Relaxed surfaces of GeSnO4 (I41/a)

Miller indices refer to the conventional cell with roughly a = 4.9 Å, c = 10.6 Å. A slab's termination, or an adsorbate's site, needn't be the most stable one. Unless it was free, the lattice is the bulk crystal's, which may come from another functional.

A (001) slab (4 Ge, 16 O and 4 Sn atoms), relaxed in r2SCAN with the first 8 atoms held:
24
Lattice="4.806 0 0 0 4.806 0 0 0 24.0691" pbc="T T F"
Ge 2.403 0 10.691
Sn 0 2.403 10.691
O 1.524 1.279 11.553
O 3.282 3.527 11.553
O 3.927 1.279 12.516
O 0.879 3.527 12.516
Ge 0 0 13.379
Sn 2.403 2.403 13.379
O 3.462 1.174 7.068
O 1.344 3.632 7.068
Ge 2.403 2.403 7.811
Sn 0 0 8.117
O 1.211 1.488 8.793
O 3.595 3.318 8.793
O 3.722 0.873 9.865
O 1.084 3.933 9.865
O 1.319 0.873 14.204
O 3.487 3.933 14.204
O 3.614 1.488 15.276
O 1.192 3.318 15.276
Sn 2.403 0 15.952
Ge 0 2.403 16.258
O 1.059 1.174 17.001
O 3.747 3.632 17.001
